Relaxed crystal structures

Ca2Tb3Si3 (P63/mcm), relaxed in r2SCAN:
{"group": "P6_3/mcm", "cell": {"a": 8.587, "c": 6.399}, "sites": [["Ca", "4d", "1/3", "2/3", 0], ["Tb", "6g", 0.2627, 0, 0.25], ["Si", "6g", 0.6202, 0, 0.25]]}

Ca2Tb3Si3 (P63/mcm), no spin, relaxed in r2SCAN:
{"group": "P6_3/mcm", "cell": {"a": 8.577, "c": 6.42}, "sites": [["Ca", "4d", "1/3", "2/3", 0], ["Tb", "6g", 0.264, 0, 0.25], ["Si", "6g", 0.6199, 0, 0.25]]}

SrCaTb3Si3 (P-31m), relaxed in r2SCAN:
{"group": "P-31m", "cell": {"a": 8.669, "c": 6.561}, "sites": [["Ca", "2c", "1/3", "2/3", 0], ["Sr", "2d", "1/3", "2/3", 0.5], ["Tb", "6k", 0.2615, 0, 0.2419], ["Si", "6k", 0.6224, 0, 0.2359]]}

CaTb3MgSi3 (P-31m), relaxed in r2SCAN:
{"group": "P-31m", "cell": {"a": 8.456, "c": 6.22}, "sites": [["Mg", "2c", "1/3", "2/3", 0], ["Ca", "2d", "1/3", "2/3", 0.5], ["Tb", "6k", 0.2679, 0, 0.2421], ["Si", "6k", 0.6195, 0, 0.2398]]}

Ca2Tb3GaSi2 (Cmcm), relaxed in r2SCAN:
{"group": "Cmcm", "cell": {"a": 15.23, "b": 8.586, "c": 6.395}, "sites": [["Ca", "8e", 0.3301, 0, 0], ["Tb", "4c", 0, 0.271, 0.25], ["Tb", "8g", 0.1379, 0.8651, 0.25], ["Ga", "4c", 0, 0.6283, 0.25], ["Si", "8g", 0.3134, 0.6878, 0.25]]}

Ca3Tb7Ga2Si4 (C2), relaxed in r2SCAN:
{"group": "C2", "cell": {"a": 8.519, "b": 15.03, "c": 6.484, "beta": 91.01}, "sites": [["Tb", "2a", 0, 0.331, 0], ["Ca", "2a", 0, 0.689, 0], ["Ca", "2b", 0, 0.3495, 0.5], ["Ca", "2b", 0, 0.6742, 0.5], ["Tb", "4c", 0.2467, 0.0114, 0.2345], ["Tb", "4c", 0.8686, 0.14, 0.2599], ["Tb", "4c", 0.8719, 0.8815, 0.2568], ["Ga", "4c", 0.6028, 0.008, 0.192], ["Si", "4c", 0.6948, 0.3195, 0.2543], ["Si", "4c", 0.6884, 0.7044, 0.257]]}

Ca2Tb3GeSi2 (Cmcm), relaxed in r2SCAN:
{"group": "Cmcm", "cell": {"a": 14.888, "b": 8.593, "c": 6.417}, "sites": [["Ca", "8e", 0.3331, 0, 0], ["Tb", "4c", 0, 0.2624, 0.25], ["Tb", "8g", 0.132, 0.8687, 0.25], ["Ge", "4c", 0, 0.6211, 0.25], ["Si", "8g", 0.3103, 0.6899, 0.25]]}

Ca2Tb3Si3 (P63/mcm), relaxed in PBEsol:
{"group": "P6_3/mcm", "cell": {"a": 8.514, "c": 6.291}, "sites": [["Ca", "4d", "1/3", "2/3", 0], ["Tb", "6g", 0.2628, 0, 0.25], ["Si", "6g", 0.6187, 0, 0.25]]}

Ca2Tb3Si3 (Cmcm), relaxed in r2SCAN:
{"group": "Cmcm", "cell": {"a": 14.667, "b": 8.493, "c": 6.659}, "sites": [["Tb", "8e", 0.3303, 0, 0], ["Tb", "4c", 0, 0.2561, 0.25], ["Ca", "8g", 0.1244, 0.8723, 0.25], ["Si", "4c", 0, 0.5991, 0.25], ["Si", "8g", 0.3053, 0.6999, 0.25]]}
